Relaxed structures: Fm-3m LiBr(100) on P4/nmm SnO(001)

1 cell of LiBr(100) on 1 of SnO(001), with [01-1] along [100]; the film is strained by −1.3% and −1.3% in the plane and +1.1% along its normal. The learned potential PET-MAD placed the film on the substrate, for up to three pairs of terminations. DFT then relaxed up to 6 Å on each side of the interface, with the rest of the substrate held and the rest of the film rigid, and the same atoms of each slab alone.

The interface (7 Br, 7 Li, 10 O and 10 Sn atoms), relaxed in r2SCAN+rVV10:
34
Lattice="3.7972 0 0 0 3.7972 0 0 0 56" pbc="T T F"
Sn 3.792 1.901 7.441
O 3.792 0.004 8.603
O 1.893 1.902 8.603
Sn 1.894 0.003 9.755
Sn 0 1.899 12.346
O 0 0 13.498
O 1.899 1.899 13.498
Sn 1.899 0 14.65
Sn 0 1.899 17.117
O 0 0 18.269
O 1.899 1.899 18.269
Sn 1.899 0 19.421
Sn 0 1.899 21.888
O 0 0 23.039
O 1.899 1.899 23.039
Sn 1.899 0 24.191
Sn 0.008 1.895 26.738
O 1.907 1.894 27.886
O 0.008 3.793 27.885
Sn 1.907 3.793 29.039
Br 0.014 1.892 32.011
Li 1.914 3.79 32.164
Li 0.016 1.89 34.77
Br 1.915 3.789 34.807
Br 0.017 1.889 37.55
Li 1.916 3.788 37.55
Li 0.017 1.889 40.301
Br 1.916 3.788 40.301
Br 0.017 1.889 43.052
Li 1.916 3.788 43.052
Li 0.03 1.895 45.845
Br 1.92 3.785 45.757
Li 1.916 3.788 48.329
Br 0.017 1.885 48.574

The strained slab of Fm-3m LiBr(100) alone (7 Br and 7 Li atoms), relaxed in r2SCAN+rVV10:
14
Lattice="3.7972 0 0 0 3.7972 0 0 0 30.24" pbc="T T F"
Br 0.022 1.884 6.847
Li 1.92 3.785 7.093
Li 0.019 1.889 9.576
Br 1.918 3.785 9.665
Br 0.019 1.888 12.368
Li 1.917 3.787 12.368
Li 0.019 1.888 15.12
Br 1.917 3.787 15.12
Br 0.019 1.888 17.871
Li 1.917 3.787 17.871
Br 1.922 3.784 20.576
Li 0.031 1.894 20.663
Li 1.917 3.787 23.147
Br 0.018 1.884 23.393
